Relaxed structures from a DFT study of these cases:
- MoCl5 adsorbed on a full inhibitor layer of phenylphosphonic acid (bound by PhPO3H2 + OH* → PC6H6O3* + H2O; 3.4 per nm²) on amorphous SiO2 with 4.1 OH per nm²
- the reaction [C6H5O3P]H* + MoCl5 → [C6H5O3P]MoCl4* + HCl at a full inhibitor layer of phenylphosphonic acid (bound by PhPO3H2 + OH* → PC6H6O3* + H2O; 3.4 per nm²) on amorphous SiO2 with 4.1 OH per nm²
- the reaction O-H* + MoCl5 → O-MoCl4* + HCl at a full inhibitor layer of phenylphosphonic acid (bound by PhPO3H2 + OH* → PC6H6O3* + H2O; 3.4 per nm²) on amorphous SiO2 with 4.1 OH per nm²
- MoCl5 adsorbed on a full inhibitor layer of phenylphosphonic acid (bound by PhPO3H2 + OH* → PC6H6O3* + H2O; 3.4 per nm²), less one molecule per cell, on amorphous SiO2 with 4.1 OH per nm²
- the reaction [C6H5O3P]H* + MoCl5 → [C6H5O3P]MoCl4* + HCl at a full inhibitor layer of phenylphosphonic acid (bound by PhPO3H2 + OH* → PC6H6O3* + H2O; 3.4 per nm²), less one molecule per cell, on amorphous SiO2 with 4.1 OH per nm²
- the reaction O-H* + MoCl5 → O-MoCl4* + HCl at a full inhibitor layer of phenylphosphonic acid (bound by PhPO3H2 + OH* → PC6H6O3* + H2O; 3.4 per nm²), less one molecule per cell, on amorphous SiO2 with 4.1 OH per nm²

They can include metastable forms and reference structures, such as a clean host or a free molecule. Learned potentials proposed many of the starting structures, and made any amorphous part.

A slab (C24Cl5H32MoO68P4Si29, net moment 1 μB), relaxed in r2SCAN+rVV10 with the first 34 atoms held:
163
Lattice="12.0481 0 0 -0.1842 12.0409 0 0 0 30" pbc="T T F"
H 6.495 8.504 6
H 1.397 2.37 6.221
H 5.891 4.253 6.189
H 11.44 11.547 6.236
O 0.269 11.591 6.618
O 0.771 2.226 6.933
O 8.161 3.645 7.092
H 10.633 4.226 7.212
Si 6.606 3.958 7.436
Si 6.571 8.685 7.449
Si 0.771 0.764 7.654
O 7.192 10.182 7.744
H 2.94 4.14 7.884
Si 9.444 3.98 8.027
O 5.941 2.668 8.148
O 7.549 7.546 8.092
O 5.076 8.57 8.086
O 2.237 0.405 8.21
O 6.488 5.182 8.481
O 9.145 0.083 8.704
O 11.695 0.874 8.784
O 9.067 5.368 8.81
O 3.884 10.753 8.875
O 9.703 2.679 8.951
Si 7.654 6.183 8.968
Si 7.948 10.878 9.001
Si 3.326 0.06 9.346
Si 10.2 1.178 9.301
Si 4.285 9.267 9.312
O 8.806 9.659 9.647
O 2.968 8.441 9.835
O 6.863 11.426 10.101
O 5.329 9.28 10.562
O 2.308 11.819 10.685
Si 2.998 4.306 9.324
O 3.032 5.897 9.483
O 4.475 1.158 9.666
Si 5.349 2.518 9.652
O 4.35 3.729 9.995
O 1.759 3.613 10.106
O 7.34 6.424 10.533
Si 2.854 7.033 10.586
O 6.532 2.666 10.756
O 10.334 1.096 10.908
Si 9.235 9.459 11.191
O 1.397 6.81 11.27
O 10.729 9.987 11.407
Si 1.285 3.333 11.632
O 11.72 3.282 11.564
O 4.119 7.06 11.615
O 9.054 3.186 11.723
O 9.059 7.944 11.692
Si 7.143 11.474 11.742
Si 10.45 2.363 11.925
Si 7.608 2.484 11.943
Si 4.993 8.411 11.933
Si 7.72 7.072 11.964
Si 1.959 0.314 12.099
O 7.895 0.902 12.052
O 8.257 10.385 12.059
O 1.953 1.943 12.156
O 0.26 11.887 12.289
O 6.446 7.952 12.465
O 1.718 4.59 12.583
H 4.186 3.168 12.725
Si 1.195 6.123 12.729
Si 11.403 10.635 12.718
O 4.04 9.32 12.871
O 6.076 11.212 12.959
O 8.055 5.939 13.061
O 2.672 11.633 13.229
H 5.355 5.248 13.319
O 0.292 9.44 13.265
O 10.706 1.831 13.431
O 7.097 2.926 13.414
O 11.747 6.055 13.371
C 4.155 3.525 13.748
O 1.928 7.21 13.704
O 10.295 11.264 13.74
Si 3.34 10.326 13.929
C 4.809 4.7 14.078
Si 1.144 8.527 14.292
Si 10.196 0.668 14.421
H 3.024 1.85 14.486
O 9.11 4.056 14.603
Si 8.556 5.585 14.554
Si 5.858 11.517 14.565
C 3.5 2.79 14.728
O 6.082 1.06 14.796
O 8.683 1.102 14.829
Si 7.353 2.057 14.76
Si 11.386 6.48 14.905
Cl 8.488 8.916 14.901
O 2.283 9.512 14.855
O 4.428 10.918 14.929
H 6.601 8.131 14.98
O 9.81 6.473 15.069
O 5.737 7.66 15.127
O 0.019 7.904 15.285
H 9.652 3.936 15.415
C 4.801 5.141 15.4
H 7.578 10.159 15.432
O 7.371 5.828 15.63
O 6.847 10.91 15.749
O 11.067 0.561 15.796
C 3.467 3.248 16.036
O 0.006 5.433 15.979
P 5.918 6.368 16.007
O 7.206 2.945 16.153
C 4.102 4.429 16.373
H 11.638 10.011 16.426
O 0.94 1.918 16.662
H 2.968 2.664 16.791
P 11.946 0.921 17.026
O 10.301 4.028 16.983
H 0.866 3.102 17.347
P 11.553 4.8 17.336
C 0.236 10.203 17.274
H 4.106 4.791 17.393
O 5.787 6.524 17.463
O 7.011 0.947 17.572
P 7.27 2.457 17.641
H 9.533 6.923 17.563
H 0.747 8.145 17.564
H 9.404 3.329 17.708
C 0.416 11.501 17.737
O 0.688 4 17.887
C 0.869 9.154 17.93
Cl 4.439 11.106 17.864
Mo 6.725 11.069 17.921
Cl 9.106 11.113 17.947
O 11.033 1.544 18.141
Cl 6.868 8.878 18.091
O 8.628 2.799 18.232
H 10.285 0.962 18.386
C 10.18 6.947 18.434
H 4.634 1.561 18.46
C 11.247 6.049 18.563
C 6.044 3.178 18.683
C 4.838 2.515 18.928
C 1.186 11.739 18.883
H 7.255 4.911 19.11
C 1.65 9.393 19.051
H 1.496 0.712 19.247
C 6.32 4.4 19.3
H 9.151 8.602 19.32
C 9.956 7.889 19.429
H 2.15 8.567 19.541
C 1.796 10.686 19.541
C 0.019 6.099 19.695
C 3.905 3.089 19.776
H 0.84 5.4 19.787
H 2.966 2.584 19.967
C 5.376 4.969 20.14
Cl 6.697 11.488 20.174
C 4.174 4.316 20.377
H 2.407 10.876 20.415
H 5.577 5.932 20.592
C 10.769 7.93 20.555
C 11.82 7.033 20.69
H 3.44 4.762 21.039
H 10.584 8.672 21.323
H 0.406 7.065 21.568

A slab (C24Cl4H31MoO68P4Si29, net moment 1 μB), relaxed in r2SCAN+rVV10 with the first 34 atoms held:
161
Lattice="12.0481 0 0 -0.1842 12.0409 0 0 0 30" pbc="T T F"
H 6.495 8.504 6
H 1.397 2.37 6.221
H 5.891 4.253 6.189
H 11.44 11.547 6.235
O 0.269 11.591 6.618
O 0.771 2.226 6.933
O 8.161 3.645 7.092
H 10.633 4.226 7.212
Si 6.606 3.958 7.436
Si 6.571 8.685 7.449
Si 0.771 0.764 7.654
O 7.192 10.182 7.744
H 2.94 4.14 7.884
Si 9.444 3.98 8.027
O 5.941 2.668 8.148
O 7.549 7.546 8.092
O 5.076 8.57 8.086
O 2.237 0.405 8.21
O 6.488 5.182 8.481
O 9.145 0.083 8.704
O 11.695 0.874 8.784
O 9.067 5.368 8.81
O 3.884 10.753 8.875
O 9.703 2.679 8.951
Si 7.654 6.183 8.968
Si 7.948 10.878 9.001
Si 3.326 0.06 9.346
Si 10.2 1.178 9.301
Si 4.285 9.267 9.312
O 8.806 9.659 9.647
O 2.968 8.441 9.835
O 6.863 11.426 10.101
O 5.329 9.28 10.562
O 2.308 11.819 10.685
Si 2.995 4.324 9.329
O 2.977 5.911 9.521
O 4.466 1.169 9.666
Si 5.345 2.529 9.657
O 4.36 3.755 9.981
O 1.772 3.624 10.122
O 7.301 6.471 10.513
Si 2.819 7.05 10.629
O 6.509 2.665 10.79
O 10.317 1.081 10.904
Si 9.235 9.476 11.197
O 1.376 6.843 11.359
O 10.729 9.993 11.43
O 11.7 3.29 11.487
Si 1.261 3.353 11.634
O 4.107 7.069 11.631
O 9.042 3.185 11.694
O 9.023 7.971 11.719
Si 7.138 11.468 11.726
Si 10.443 2.374 11.888
Si 7.673 7.099 11.946
Si 4.973 8.425 11.937
Si 7.607 2.479 11.961
Si 1.979 0.335 12.1
O 7.871 0.892 12.075
O 8.272 10.404 12.085
O 1.94 1.962 12.153
O 0.286 11.888 12.278
O 6.418 7.979 12.515
O 1.614 4.603 12.628
Si 11.436 10.642 12.726
Si 1.124 6.143 12.821
O 3.99 9.331 12.847
H 4.38 2.959 12.931
O 6.008 11.146 12.854
O 7.998 5.941 13.007
O 0.324 9.434 13.247
O 2.697 11.675 13.251
O 10.733 1.867 13.383
O 7.185 2.907 13.464
H 5.66 4.972 13.548
O 11.686 6.126 13.515
O 1.903 7.201 13.793
O 10.382 11.288 13.792
C 4.177 3.459 13.872
Si 3.349 10.344 13.926
C 4.893 4.597 14.213
Si 1.138 8.545 14.329
Si 10.315 0.724 14.437
H 2.698 2.036 14.507
Si 5.916 11.393 14.477
Si 8.425 5.857 14.565
O 6.184 0.926 14.723
C 3.225 2.95 14.745
O 8.796 1.101 14.846
Si 7.414 1.969 14.768
O 9.04 4.395 14.814
O 9.589 6.967 14.893
O 2.293 9.534 14.856
O 4.477 10.86 14.94
Si 11.175 6.696 14.973
C 4.665 5.211 15.442
O -0.006 8.025 15.355
O 7.135 6.232 15.463
O 6.98 10.641 15.472
O 5.25 7.856 15.609
O 11.364 0.853 15.691
H 9.354 4.203 15.736
C 2.935 3.612 15.929
H 1.103 10.986 16.136
O 7.219 2.809 16.165
O 11.513 5.665 16.194
P 5.729 6.436 16.157
C 3.656 4.738 16.284
H 5.18 8.509 16.329
H 2.181 3.217 16.588
Cl 9.712 10.534 16.668
P 11.674 1.109 17.206
O 9.925 4.046 17.235
H 3.487 5.217 17.239
C 1.086 10.913 17.214
O 7.322 0.602 17.293
O 0.496 2.298 17.332
H 2.518 9.323 17.293
Mo 7.459 10.534 17.288
H 4.622 0.582 17.612
P 7.098 2.071 17.569
P 10.975 5.072 17.557
O 5.758 6.333 17.621
Cl 7.799 8.372 17.682
C 1.882 9.983 17.867
C 0.267 11.763 17.946
O 10.337 1.321 17.995
H 8.92 3.2 18.028
H 0.373 3.567 17.953
H 11.737 7.894 18.049
Cl 5.244 10.206 17.986
H 9.809 0.52 18.17
C 4.489 1.49 18.184
C 5.537 2.401 18.314
O 0.166 4.522 18.293
O 8.123 2.768 18.485
C 10.347 6.341 18.621
H 2.474 1.038 18.719
C 10.939 7.6 18.722
C 3.282 1.747 18.811
C 5.364 3.583 19.041
H 6.164 4.307 19.111
C 1.881 9.919 19.256
C 0.255 11.692 19.343
H 8.838 5.009 19.395
C 3.106 2.919 19.538
C 9.308 5.98 19.485
Cl 8.135 11.108 19.471
C 4.143 3.84 19.645
C 10.484 8.489 19.686
H 10.915 9.478 19.745
H 2.52 9.205 19.762
H 11.86 0.323 19.919
H 2.151 3.123 20.01
C 1.068 10.773 19.992
H 4.002 4.766 20.189
C 8.875 6.869 20.456
C 9.467 8.121 20.559
H 8.065 6.589 21.117
H 1.064 10.722 21.074
H 9.12 8.824 21.306

A slab (C24H32O68P4Si29), relaxed in r2SCAN+rVV10 with the first 34 atoms held:
157
Lattice="12.0481 0 0 -0.1842 12.0409 0 0 0 30" pbc="T T F"
H 6.495 8.504 6
H 1.397 2.37 6.221
H 5.891 4.253 6.189
H 11.44 11.547 6.235
O 0.269 11.591 6.618
O 0.771 2.226 6.933
O 8.161 3.645 7.092
H 10.633 4.226 7.212
Si 6.606 3.958 7.436
Si 6.571 8.685 7.449
Si 0.771 0.764 7.654
O 7.192 10.182 7.744
H 2.94 4.14 7.884
Si 9.444 3.98 8.027
O 5.941 2.668 8.148
O 7.549 7.546 8.092
O 5.076 8.57 8.086
O 2.237 0.405 8.21
O 6.488 5.182 8.481
O 9.145 0.083 8.704
O 11.695 0.874 8.784
O 9.067 5.368 8.81
O 3.884 10.753 8.875
O 9.703 2.679 8.951
Si 7.654 6.183 8.968
Si 7.948 10.878 9.001
Si 3.326 0.06 9.346
Si 10.2 1.178 9.301
Si 4.285 9.267 9.312
O 8.806 9.659 9.647
O 2.968 8.441 9.835
O 6.863 11.426 10.101
O 5.329 9.28 10.562
O 2.308 11.819 10.685
Si 2.993 4.303 9.333
O 2.953 5.892 9.517
O 4.468 1.17 9.666
Si 5.352 2.527 9.662
O 4.368 3.756 9.984
O 1.787 3.568 10.132
O 7.325 6.446 10.524
Si 2.831 7.041 10.618
O 6.523 2.661 10.794
O 10.334 1.09 10.905
Si 9.233 9.476 11.201
O 1.404 6.828 11.377
O 10.733 9.982 11.434
O 11.729 3.28 11.56
O 4.131 7.049 11.603
Si 1.297 3.32 11.657
O 9.032 7.967 11.723
Si 7.133 11.474 11.713
O 9.052 3.176 11.753
Si 10.458 2.359 11.918
Si 4.975 8.416 11.928
Si 7.603 2.474 11.985
Si 7.681 7.099 11.951
Si 2.005 0.303 12.127
O 7.885 0.888 12.081
O 8.257 10.4 12.082
O 1.958 1.934 12.215
O 0.328 11.813 12.351
O 6.433 7.995 12.48
O 1.724 4.575 12.617
Si 1.215 6.11 12.836
Si 11.443 10.573 12.757
O 5.938 11.184 12.767
O 3.977 9.287 12.852
O 7.977 5.973 13.061
O 2.763 11.662 13.25
O 0.27 9.326 13.296
O 10.741 1.8 13.4
O 7.142 2.885 13.491
O 11.794 6.026 13.551
H 3.957 3.157 13.846
O 1.974 7.187 13.802
O 10.359 11.201 13.809
Si 3.367 10.318 13.94
H 5.675 4.894 14.126
Si 10.285 0.647 14.423
Si 1.173 8.505 14.366
Si 5.927 11.369 14.4
Si 8.521 5.842 14.574
O 6.157 0.89 14.736
C 3.885 3.858 14.669
O 8.762 1.023 14.817
Si 7.395 1.918 14.779
O 9.107 4.353 14.776
C 4.851 4.84 14.827
O 9.712 6.926 14.868
O 2.278 9.556 14.865
O 4.529 10.794 14.93
Si 11.282 6.594 15.001
O 7.116 10.531 15.141
O 5.793 8.091 15.208
H 6.353 8.888 15.342
O 0.097 7.908 15.428
H 2.066 3.01 15.452
C 2.828 3.772 15.57
O 11.23 0.691 15.74
H 9.314 4.198 15.725
O 7.361 6.169 15.656
C 4.773 5.733 15.898
H 7.356 10.943 15.99
O 7.29 2.697 16.213
O 11.532 5.511 16.208
P 6.071 6.908 16.211
C 2.742 4.666 16.63
C 3.712 5.645 16.797
P 11.871 0.91 17.159
H 2.657 1.255 17.21
O 0.315 2.308 17.267
H 1.93 4.591 17.338
C 2.456 0.204 17.384
O 9.602 4.452 17.383
C 0.952 11.78 17.382
O 7.099 0.448 17.486
P 7.327 1.901 17.605
P 10.883 5.2 17.627
H 3.673 6.323 17.642
O 6.233 7.318 17.613
H 11.717 10.061 17.63
C 0.688 10.429 17.626
C 3.316 11.362 17.621
H 4.341 11.713 17.587
H 8.626 6.979 17.665
H 9.137 3.142 17.922
C 1.741 9.56 17.877
C 3.051 10.021 17.875
H 0.094 3.492 18.02
H 3.873 9.333 18.045
O 8.784 2.208 18.148
H 1.532 8.512 18.055
O 10.784 0.472 18.192
H 9.98 1.055 18.211
H 7.095 4.715 18.236
C 9.394 7.389 18.307
O 11.943 4.428 18.434
C 10.604 6.717 18.499
C 6.187 2.793 18.635
C 6.32 4.178 18.773
H 8.205 9.087 18.824
C 9.151 8.582 18.975
H 5.092 1.04 19.221
C 5.181 2.114 19.322
C 11.557 7.228 19.384
C 5.452 4.876 19.597
H 0.432 6.688 19.554
H 5.559 5.95 19.677
C 10.107 9.097 19.843
C 4.305 2.822 20.136
C 11.303 8.417 20.053
C 4.444 4.198 20.275
H 9.922 10.032 20.358
H 3.517 2.296 20.662
H -0.006 8.818 20.736
H 3.76 4.746 20.913

A slab (C24Cl4H31MoO68P4Si29, net moment 1 μB), relaxed in r2SCAN+rVV10 with the first 34 atoms held:
161
Lattice="12.0481 0 0 -0.1842 12.0409 0 0 0 30" pbc="T T F"
H 6.495 8.504 6
H 1.397 2.37 6.221
H 5.891 4.253 6.189
H 11.44 11.547 6.236
O 0.269 11.591 6.618
O 0.771 2.226 6.933
O 8.161 3.645 7.092
H 10.633 4.226 7.212
Si 6.606 3.958 7.436
Si 6.571 8.685 7.449
Si 0.771 0.764 7.654
O 7.192 10.182 7.744
H 2.94 4.14 7.884
Si 9.444 3.98 8.027
O 5.941 2.668 8.148
O 7.549 7.546 8.092
O 5.076 8.57 8.086
O 2.237 0.405 8.21
O 6.488 5.182 8.481
O 9.145 0.083 8.704
O 11.695 0.874 8.784
O 9.067 5.368 8.81
O 3.884 10.753 8.875
O 9.703 2.679 8.951
Si 7.654 6.183 8.968
Si 7.948 10.878 9.001
Si 3.326 0.06 9.346
Si 10.2 1.178 9.301
Si 4.285 9.267 9.312
O 8.806 9.659 9.647
O 2.968 8.441 9.835
O 6.863 11.426 10.101
O 5.329 9.28 10.562
O 2.308 11.819 10.685
Si 2.995 4.294 9.327
O 2.983 5.887 9.477
O 4.468 1.166 9.66
Si 5.351 2.521 9.659
O 4.363 3.746 9.99
O 1.781 3.567 10.123
O 7.334 6.441 10.53
Si 2.847 7.027 10.582
O 6.518 2.647 10.785
O 10.325 1.096 10.908
Si 9.22 9.484 11.211
O 1.4 6.811 11.292
O 11.713 3.274 11.545
O 10.705 10.012 11.491
Si 1.281 3.307 11.644
O 4.14 7.027 11.577
O 9.03 7.971 11.726
Si 7.112 11.473 11.713
O 9.021 3.18 11.759
Si 10.431 2.371 11.916
Si 4.97 8.402 11.917
Si 7.578 2.462 11.993
Si 7.684 7.099 11.961
Si 2.002 0.285 12.135
O 7.882 0.88 12.085
O 8.226 10.39 12.088
O 1.943 1.921 12.207
O 0.328 11.796 12.384
O 6.423 7.984 12.484
O 1.701 4.574 12.592
Si 1.19 6.115 12.747
O 5.894 11.191 12.738
O 3.949 9.258 12.827
Si 11.401 10.601 12.825
O 7.981 5.994 13.092
H 4.207 3.368 13.209
O 2.761 11.637 13.258
O 10.699 1.848 13.414
O 11.739 6.07 13.39
O 0.169 9.332 13.409
O 7.058 2.868 13.474
H 5.579 5.336 13.733
O 1.942 7.184 13.724
Si 3.359 10.278 13.935
O 10.34 11.281 13.872
C 4.13 3.832 14.185
Si 1.144 8.464 14.375
Si 5.926 11.328 14.382
Si 10.209 0.729 14.456
C 4.899 4.945 14.48
Si 8.488 5.805 14.613
O 6.108 0.845 14.732
O 8.678 1.078 14.831
Si 7.287 1.938 14.795
O 8.971 4.276 14.772
H 2.686 2.424 14.905
Si 11.319 6.476 14.915
O 9.75 6.791 14.948
O 2.267 9.506 14.854
O 4.544 10.713 14.916
O 7.132 10.441 15.013
C 3.274 3.303 15.145
O 5.667 8.001 15.238
H 6.254 8.78 15.335
O 0.136 7.752 15.442
H 9.247 4.098 15.7
C 4.823 5.533 15.745
O 7.374 6.224 15.707
O 11.114 0.938 15.82
H 7.646 10.792 15.754
O 11.698 5.201 15.892
O 7.091 2.729 16.213
P 5.984 6.803 16.217
C 3.177 3.899 16.396
H 1.644 1.266 16.518
C 3.949 5.015 16.697
C 1.86 0.278 16.908
H 3.989 0.564 16.929
O 9.955 10.948 17.037
H 2.514 3.487 17.145
P 10.992 11.99 17.063
C 0.625 11.427 17.163
C 2.983 11.936 17.158
O 9.791 4.236 17.26
P 11.231 4.629 17.28
O 0.161 3.427 17.51
O 6.662 0.553 17.555
P 7.042 1.971 17.637
O 6.023 7.133 17.645
H 3.912 5.465 17.681
C 0.898 10.152 17.665
C 3.25 10.672 17.681
H 11.76 2.608 17.821
H 0.081 9.463 17.845
H 8.977 2.993 17.893
C 2.212 9.781 17.924
H 4.277 10.379 17.866
O 8.497 2.178 18.195
O 11.083 0.977 18.285
H 9.574 6.721 18.269
H 2.426 8.788 18.301
H 7.141 4.755 18.538
C 11.551 5.884 18.493
C 5.964 2.948 18.671
C 10.535 6.806 18.765
H 1.521 5.261 18.933
H 4.615 1.314 19.004
C 6.275 4.273 18.979
C 0.737 5.982 19.14
C 4.835 2.349 19.231
C 10.757 7.821 19.685
C 5.461 4.995 19.84
Cl 8.808 11.516 19.802
H 9.968 8.534 19.893
H 5.697 6.03 20.048
C 4.016 3.076 20.086
C 0.947 7 20.061
Mo 10.75 0.725 20.243
C -0.064 7.916 20.333
Cl 10.694 2.966 20.41
C 4.333 4.396 20.393
Cl 0.551 11.892 20.442
H 3.14 2.608 20.521
H 1.901 7.077 20.568
H 3.702 4.957 21.073
H 0.105 8.708 21.053
Cl 10.403 0.561 22.51
